Relaxed structures: P63/mmc Cd(0001) on P21/m PbTi3O7(001)

7 cells of Cd(0001) on 2 of PbTi3O7(001), with [1-540] along [1-10]; the film is strained by −3.4% and −3.6% in the plane and +7.0% along its normal. The learned potential PET-MAD placed the film on the substrate, for up to three pairs of terminations. DFT then relaxed up to 6 Å on each side of the interface, with the rest of the substrate held and the rest of the film rigid, and the same atoms of each slab alone.

The interface (Cd35O56Pb8Ti24), relaxed in r2SCAN+rVV10:
123
Lattice="3.8079 6.5848 0 -3.8079 6.5848 0 0 0 48" pbc="T T F"
O -0.954 7.757 6.726
O 2.854 7.757 6.726
Pb 0.947 2.668 6.979
Pb 0.947 9.253 6.979
O -0.954 4.562 7.886
Ti -0.957 6.394 7.932
Ti 2.851 6.394 7.932
O -0.954 11.147 7.886
O -2.86 6.572 8.223
O 0.948 6.572 8.223
O 0.948 2.515 9.29
O 0.948 9.1 9.29
O -0.955 7.141 9.749
O 2.852 7.141 9.749
Ti -2.859 7.363 10.016
Ti 0.949 7.363 10.016
Pb -0.955 3.824 10.137
Pb -0.955 10.409 10.137
O -2.86 5.472 10.739
O 0.949 5.472 10.739
O -2.859 7.718 11.91
O 0.949 7.718 11.91
Ti -2.856 5.727 12.531
Ti 0.952 5.727 12.531
O 0.952 3.81 12.82
O 0.952 10.395 12.82
O -0.952 5.806 12.935
O 2.856 5.806 12.935
Ti 0.952 2.176 13.5
Ti 0.952 8.76 13.5
O -0.952 1.917 13.961
O -0.952 8.502 13.961
O -2.856 6.678 14.41
O 0.952 6.678 14.41
Ti -0.952 6.419 14.871
Ti 2.856 6.419 14.871
O 0.952 2.789 15.436
O 0.952 9.374 15.436
O -0.952 4.785 15.551
O -0.952 11.37 15.551
Ti -0.952 2.868 15.84
Ti -0.952 9.453 15.84
O -0.952 7.479 16.464
O 2.856 7.479 16.464
O -0.952 3.151 17.638
O -0.952 9.736 17.638
Pb 0.952 4.875 17.888
Pb 0.952 11.46 17.888
Ti -0.952 7.86 18.419
Ti 2.856 7.86 18.419
O -2.856 8.067 18.706
O 0.952 8.067 18.706
O -0.952 6.071 18.908
O 2.856 6.071 18.908
O 0.952 4.048 20.076
O 0.952 10.633 20.076
O -0.952 2.053 20.277
O -0.952 8.638 20.277
Ti 0.952 2.26 20.565
Ti 0.952 8.844 20.565
Pb -0.952 5.244 21.096
Pb 2.856 5.244 21.096
O -2.856 6.969 21.346
O 0.952 6.968 21.346
O 0.952 2.62 22.518
O 0.961 9.201 22.521
Ti -2.853 7.242 23.159
Ti 0.957 7.242 23.159
O -2.837 5.321 23.373
O 0.942 5.319 23.37
O -0.947 7.281 23.62
O 2.861 7.274 23.615
Ti 0.953 3.705 24.056
Ti 0.96 10.292 24.06
O -0.946 3.521 24.517
O -0.948 10.141 24.485
O 0.959 8.147 25.049
O -2.848 8.163 25.036
Ti -0.948 7.828 25.573
Ti 2.863 7.834 25.575
O 0.951 4.359 25.99
O 0.964 10.909 25.986
Ti -0.947 4.29 26.295
Ti -0.952 10.908 26.261
O 2.883 6.269 26.403
O -0.98 6.279 26.455
O -0.95 9.143 26.902
O -0.91 2.538 26.954
Cd -1.509 6.561 28.976
Cd 0.08 1.897 29.176
Cd -0.992 9.398 29.282
Cd -0.451 12.273 29.315
Cd 0.655 4.714 29.537
Cd -2.095 3.793 29.602
Cd 1.162 7.544 29.633
Cd -0.411 3.474 32.321
Cd -2.593 5.377 32.313
Cd 2.858 7.242 32.347
Cd 2.309 4.421 32.397
Cd 0.12 6.297 32.396
Cd -2.042 8.184 32.374
Cd 0.67 9.131 32.434
Cd 0.121 1.932 35.277
Cd -2.055 3.813 35.277
Cd 0.665 4.754 35.277
Cd -1.511 6.635 35.277
Cd 1.209 7.576 35.277
Cd -0.967 9.457 35.277
Cd -0.423 12.28 35.277
Cd -0.422 3.494 38.242
Cd 2.298 4.435 38.242
Cd -2.598 5.376 38.242
Cd 0.122 6.316 38.242
Cd 2.842 7.257 38.242
Cd -2.054 8.198 38.242
Cd 0.666 9.139 38.242
Cd 0.122 1.931 41.209
Cd -2.054 3.812 41.209
Cd 0.666 4.753 41.209
Cd -1.51 6.634 41.209
Cd 1.21 7.575 41.209
Cd -0.966 9.456 41.209
Cd -0.422 12.278 41.209

The strained slab of P63/mmc Cd(0001) alone (Cd35), relaxed in r2SCAN+rVV10:
35
Lattice="3.8079 6.5848 0 -3.8079 6.5848 0 0 0 25.6" pbc="T T F"
Cd 0.158 1.917 6.932
Cd -2.017 3.799 6.919
Cd 0.701 4.74 6.933
Cd -1.473 6.621 6.868
Cd 1.246 7.561 6.876
Cd -0.93 9.442 6.889
Cd -0.386 12.265 6.917
Cd 2.344 4.427 9.85
Cd 2.888 7.25 9.84
Cd -0.376 3.486 9.856
Cd -2.552 5.368 9.858
Cd 0.167 6.311 9.858
Cd -2.007 8.188 9.862
Cd 0.712 9.13 9.869
Cd 0.168 1.923 12.8
Cd -2.008 3.805 12.8
Cd 0.712 4.745 12.8
Cd -1.464 6.627 12.8
Cd 1.256 7.567 12.8
Cd -0.92 9.449 12.8
Cd -0.376 12.271 12.8
Cd -0.375 3.486 15.766
Cd 2.345 4.426 15.766
Cd -2.551 5.367 15.766
Cd 0.169 6.308 15.766
Cd 2.889 7.248 15.766
Cd -2.007 8.189 15.766
Cd 0.713 9.13 15.766
Cd 0.169 1.922 18.732
Cd -2.007 3.803 18.732
Cd 0.713 4.744 18.732
Cd -1.463 6.625 18.732
Cd 1.257 7.566 18.732
Cd -0.919 9.447 18.732
Cd -0.375 12.27 18.732

The interface (Cd35O56Pb8Ti24), relaxed in r2SCAN+rVV10:
123
Lattice="3.8079 6.5848 0 -3.8079 6.5848 0 0 0 48" pbc="T T F"
O -2.853 7.474 6.55
O 0.955 7.474 6.55
O 0.955 3.872 7.029
O 0.955 10.457 7.029
Ti -2.852 5.826 7.277
Ti 0.956 5.826 7.277
O -0.95 5.766 7.57
O 2.858 5.766 7.57
Ti 0.956 2.302 7.827
Ti 0.956 8.887 7.827
O -0.95 1.983 8.409
O -0.95 8.568 8.409
O -2.853 6.561 9.036
O 0.954 6.561 9.036
Ti -0.949 6.417 9.446
Ti 2.859 6.417 9.446
O 0.954 2.863 9.827
O 0.954 9.448 9.827
O -0.948 4.82 10.159
O -0.948 11.405 10.159
Ti -0.954 2.895 10.293
Ti -0.954 9.48 10.293
O -0.953 7.525 10.956
O 2.855 7.525 10.956
O -0.952 3.151 12.116
O -0.952 9.736 12.116
Pb 0.952 4.875 12.367
Pb 0.952 11.46 12.367
Ti -0.952 7.86 12.898
Ti 2.856 7.86 12.898
O -2.856 8.067 13.185
O 0.952 8.067 13.185
O -0.952 6.071 13.386
O 2.856 6.071 13.386
O 0.952 4.048 14.555
O 0.952 10.633 14.555
O -0.952 2.053 14.756
O -0.952 8.638 14.756
Ti 0.952 2.26 15.043
Ti 0.952 8.844 15.043
Pb -0.952 5.244 15.574
Pb 2.856 5.244 15.574
O -2.856 6.969 15.825
O 0.952 6.968 15.825
O 0.952 2.64 16.998
O 0.952 9.225 16.998
Ti -2.856 7.252 17.623
Ti 0.952 7.252 17.623
O -2.856 5.335 17.911
O 0.952 5.335 17.911
O -0.952 7.33 18.026
O 2.856 7.33 18.026
Ti 0.952 3.701 18.591
Ti 0.952 10.285 18.591
O -0.952 3.442 19.052
O -0.952 10.027 19.052
O -2.856 8.203 19.501
O 0.952 8.203 19.501
Ti -0.952 7.944 19.962
Ti 2.856 7.944 19.962
O 0.952 4.314 20.527
O 0.952 10.899 20.527
O -0.952 6.31 20.642
O 2.856 6.31 20.642
Ti -0.952 4.393 20.931
Ti -0.952 10.977 20.931
O -0.946 2.409 21.558
O -0.963 8.994 21.561
O -0.996 4.657 22.736
O -0.906 11.247 22.731
Pb -2.852 6.381 23.109
Pb 0.961 6.284 23.254
Ti -0.98 2.772 23.466
Ti -0.933 9.36 23.469
O 0.948 2.997 23.743
O 0.949 9.499 23.794
O -0.975 7.593 24.097
O 2.89 7.585 24.085
O -0.956 10.226 25.233
O -0.962 3.577 25.262
Ti 0.953 3.699 25.535
O 0.907 5.568 25.544
O -2.839 5.712 25.637
Ti 0.947 10.397 25.595
Pb -0.951 7.073 26.383
Pb 2.969 7.222 26.412
O 0.962 2.279 26.705
O 0.906 9.348 26.98
Cd 1.243 2.468 29.06
Cd 0.225 9.974 29.098
Cd 1.832 5.269 29.562
Cd -0.886 4.36 29.676
Cd -3.068 6.219 29.68
Cd -0.361 7.23 29.819
Cd 2.382 8.126 29.887
Cd 0.735 4.09 32.471
Cd -1.456 5.971 32.488
Cd 1.811 9.747 32.55
Cd -0.367 11.616 32.458
Cd 0.194 1.271 32.627
Cd 1.265 6.906 32.643
Cd -0.907 8.811 32.589
Cd 1.264 2.542 35.451
Cd -0.912 4.424 35.451
Cd 1.808 5.364 35.451
Cd -3.088 6.305 35.451
Cd -0.368 7.246 35.451
Cd 2.352 8.187 35.451
Cd 0.176 10.068 35.451
Cd 0.177 1.283 38.416
Cd 0.721 4.105 38.416
Cd -1.455 5.986 38.416
Cd 1.265 6.927 38.416
Cd -0.911 8.808 38.416
Cd 1.809 9.749 38.416
Cd -0.367 11.63 38.416
Cd 1.265 2.541 41.382
Cd -0.911 4.423 41.382
Cd 1.809 5.363 41.382
Cd -3.087 6.304 41.382
Cd -0.367 7.245 41.382
Cd 2.353 8.185 41.382
Cd 0.177 10.066 41.382
